Relaxed surfaces of Ga2BiP (P-4m2)

Miller indices refer to the conventional cell with roughly a = 4.1 Å, c = 5.9 Å. A slab's termination, or an adsorbate's site, needn't be the most stable one. Unless it was free, the lattice is the bulk crystal's, which may come from another functional.

A (001) slab (6 Bi, 12 Ga and 6 P atoms), relaxed in r2SCAN+rVV10 with the first 14 atoms held:
24
Lattice="5.8375 0 0 0 5.8375 0 0 0 32.2553" pbc="T T F"
Bi 0 0 11.48
Bi 2.919 2.919 11.48
Ga 1.459 1.459 13.162
Ga 4.378 4.378 13.162
P 2.919 0 14.446
P 0 2.919 14.446
Ga 4.378 1.459 15.731
Ga 1.459 4.378 15.731
Bi 0 0 17.412
Bi 2.919 2.919 17.412
Ga 1.459 1.459 19.094
Ga 4.378 4.378 19.094
P 2.919 0 20.378
P 0 2.919 20.378
Ga 4.378 4.378 8.287
P 2.825 0.094 8.389
P 0.094 2.825 8.389
Ga 4.378 1.459 9.763
Ga 1.459 4.378 9.763
Ga 4.378 1.459 21.728
Ga 1.459 4.378 21.728
Ga 1.459 1.459 22.381
Bi 3.263 3.263 23.53
Bi 5.494 5.494 23.53

A (112) slab (7 Bi, 14 Ga and 7 P atoms), relaxed in r2SCAN+rVV10:
28
Lattice="5.8375 0 0 0 8.3224 0 0 0 27.2204" pbc="T T F"
Bi 0.195 4.37 6.904
P 0.03 8.195 7.415
Ga 4.988 2.012 7.777
Ga 4.523 6.339 7.954
Ga 1.456 8.227 9.311
Bi 2.831 2.218 9.353
Ga 1.239 4.414 9.457
P 2.801 6.26 9.555
Ga 4.337 6.228 11.439
Bi 5.795 0.157 11.534
P 5.725 4.252 11.483
Ga 4.232 2.334 11.646
Ga 1.349 4.167 13.417
P 2.814 2.247 13.61
Bi 2.809 6.408 13.61
Ga 1.349 0.327 13.803
Ga 4.232 2.16 15.575
P 5.725 0.242 15.737
Bi 5.795 4.337 15.686
Ga 4.337 6.589 15.781
P 2.801 6.557 17.665
Ga 1.239 0.081 17.764
Bi 2.831 2.276 17.868
Ga 1.456 4.59 17.909
Ga 4.523 6.477 19.267
Ga 4.988 2.482 19.444
P 0.03 4.622 19.805
Bi 0.195 0.125 20.317

A (100) slab (4 Bi, 8 Ga and 4 P atoms), relaxed in r2SCAN+rVV10 with the first 8 atoms held:
16
Lattice="4.1278 0 0 0 5.9318 0 0 0 28.9072" pbc="T T F"
Bi 0 0 11.358
Ga 2.064 1.681 11.358
P 2.064 2.966 13.422
Ga 0 4.25 13.422
Bi 0 0 15.486
Ga 2.064 1.681 15.486
P 2.064 2.966 17.549
Ga 0 4.25 17.549
Bi 0 5.828 6.817
Ga 2.064 1.209 7.886
Ga 0 4.34 9.144
P 2.064 3.023 9.379
Ga 2.064 1.674 19.561
Bi 0 5.925 19.684
Ga 0 3.84 21.341
P 2.064 2.707 21.689

A (110) slab (5 Bi, 10 Ga and 5 P atoms), relaxed in r2SCAN+rVV10:
20
Lattice="5.8375 0 0 0 5.9318 0 0 0 29.0539" pbc="T T F"
Bi 2.634 0.208 8.299
Ga 4.633 4.461 8.453
P 0.145 2.754 8.922
Ga 4.203 1.623 10.147
Ga 1.6 4.266 10.154
Bi 5.827 5.924 11.562
P 2.914 2.962 11.685
Ga 1.4 1.698 13.067
Ga 4.398 4.247 13.078
Bi 2.888 0 14.527
P 5.817 2.966 14.527
Ga 4.398 1.684 15.976
Ga 1.4 4.234 15.987
P 2.914 2.97 17.369
Bi 5.827 0.008 17.492
Ga 1.6 1.666 18.9
Ga 4.203 4.309 18.907
P 0.145 3.178 20.132
Ga 4.633 1.471 20.601
Bi 2.634 5.724 20.755

A (320) slab (9 Bi, 18 Ga and 9 P atoms), relaxed in r2SCAN+rVV10 with the first 16 atoms held:
36
Lattice="5.9318 0 0 0 14.8829 0 0 0 26.4808" pbc="T T F"
Ga 4.25 3.435 11.237
P 2.966 10.876 11.237
Ga 1.681 6.297 11.809
Bi 0 13.738 11.809
P 2.966 1.717 12.382
Ga 4.25 9.159 12.382
Bi 0 4.579 12.954
Ga 1.681 12.021 12.954
Ga 4.25 0 13.527
P 2.966 7.441 13.527
Ga 1.681 2.862 14.099
Bi 0 10.304 14.099
Ga 4.25 5.724 14.671
P 2.966 13.166 14.671
Bi 0 1.145 15.244
Ga 1.681 8.586 15.244
Bi 5.665 11.308 7.988
Ga 1.38 13.239 8.498
Bi 5.634 2.113 9.115
P 3.106 14.465 9.159
Ga 1.442 3.975 9.589
Ga 1.139 10.038 10.015
Ga 4.23 12.539 10.069
P 3.138 5.273 10.215
Bi 5.736 7.777 10.386
Ga 1.603 0.748 10.685
P 2.752 4.191 15.753
Ga 4.298 11.559 15.862
Ga 3.813 2.285 16.445
Ga 1.56 14.083 16.382
Bi 0.265 6.526 16.653
P 2.802 9.959 16.858
Ga 4.456 8.441 16.956
P 2.708 0.762 17.848
Bi 0.188 12.233 17.919
Ga 4.483 14.271 17.926

A (113) slab (14 Bi, 28 Ga and 14 P atoms), relaxed in r2SCAN+rVV10 with the first 22 atoms held:
56
Lattice="10.9717 0 0 -3.1059 11.2544 0 0 0 25.919" pbc="T T F"
Ga 7.998 0.693 11.078
Ga 6.445 6.321 11.078
P 8.693 5.427 11.322
P 7.14 11.054 11.322
Ga 0.745 1.72 11.567
Ga -0.808 7.347 11.567
Bi 3.207 0.885 12.141
Bi 1.654 6.512 12.141
Ga 4.892 2.864 12.715
Ga 3.339 8.491 12.715
P 7.14 1.97 12.959
P 5.587 7.598 12.959
Ga 8.611 3.89 13.204
Ga 7.058 9.517 13.204
Bi 0.101 3.056 13.778
Bi -1.452 8.683 13.778
Ga 1.787 5.035 14.352
Ga 0.234 10.662 14.352
P 4.034 4.141 14.596
P 2.481 9.768 14.596
Ga 7.058 0.434 14.841
Ga 5.505 6.061 14.841
Bi 10.361 0.379 7.269
P 3.687 0.777 7.947
P 2.191 6.449 8.072
Ga 1.531 1.674 8.265
Bi 6.555 7.419 8.561
Ga 5.47 2.129 8.66
Bi 8.295 2.212 8.729
Ga -0.032 6.851 8.685
Ga 3.908 7.867 8.794
Ga -1.213 4.636 9.315
Ga 7.689 9.782 9.344
P -0.952 8.843 9.641
P 0.794 3.307 9.78
Ga 0.618 10.651 9.91
Ga 2.401 5.045 9.968
Bi 4.933 4.185 10.387
Bi 3.211 9.932 10.382
Bi 7.986 5.135 15.513
Bi 6.35 10.698 15.549
Ga 0.217 1.442 15.939
Ga -1.116 7.113 16.021
P 2.484 0.757 16.127
P 1.157 6.377 16.29
Ga 3.551 2.895 16.6
Ga 2.673 8.413 16.587
Bi 6.052 1.614 17.192
Ga 8.477 3.075 17.226
Ga 6.947 8.6 17.165
Ga 1.388 4.197 17.259
Bi 4.838 6.921 17.364
Ga -0.383 10.228 17.629
P -0.295 2.674 17.911
P -1.811 8.391 17.91
Bi 2.105 10.24 18.65

A (210) slab (14 Bi, 28 Ga and 14 P atoms), relaxed in r2SCAN+rVV10:
56
Lattice="9.23 0 0 0 11.8635 0 0 0 27.382" pbc="T T F"
Bi 0.892 11.193 7.171
Ga 4.883 2.313 8.037
P 2.422 9.227 8.214
P 2.743 3.11 8.259
Bi 5.391 6.196 8.526
Ga 6.74 3.906 8.684
Ga 8.007 10.647 8.699
Bi 5.51 11.644 8.77
Ga 1.096 1.527 8.984
Ga 0.959 8.015 9.478
P 8.327 2.745 10.008
Ga 3.908 4.298 9.984
Ga 3.617 10.143 10.077
P 8.214 8.934 10.296
Ga 6.243 7.514 10.739
Ga 6.405 1.463 10.844
Bi 1.836 5.857 10.791
Bi 1.926 0.077 11.069
Ga 9.188 4.16 11.754
P 4.526 8.833 11.845
P 4.708 2.939 11.862
Ga 0.08 10.25 12.024
Bi 7.36 5.94 12.62
Ga 2.678 7.566 12.733
Ga 2.853 1.746 12.883
Bi 7.314 11.798 12.86
P 0.909 2.961 13.618
Ga 5.664 4.16 13.684
Ga 5.412 10.092 13.698
P 0.937 8.893 13.764
Bi 3.762 5.866 14.522
Ga 8.223 7.678 14.499
Ga 8.398 1.634 14.649
Bi 3.716 0.009 14.762
Ga 1.766 4.318 15.357
P 6.55 2.902 15.537
P 6.368 8.87 15.52
Ga 1.888 10.092 15.628
Bi 9.15 6.009 16.313
Ga 4.671 7.395 16.538
Ga 4.833 1.582 16.643
Bi 0.01 11.789 16.591
P 2.862 3.003 17.086
Ga 7.459 4.211 17.305
P 2.749 8.677 17.374
Ga 7.168 10.23 17.398
Ga 0.887 2.083 17.904
Ga 0.75 7.459 18.398
Bi 5.566 5.712 18.612
Ga 3.069 4.715 18.683
Ga 4.336 9.837 18.698
Bi 5.685 0.265 18.856
P 8.333 9.042 19.123
P 8.653 3.295 19.168
Ga 6.193 8.244 19.345
Bi 0.954 5.262 20.211
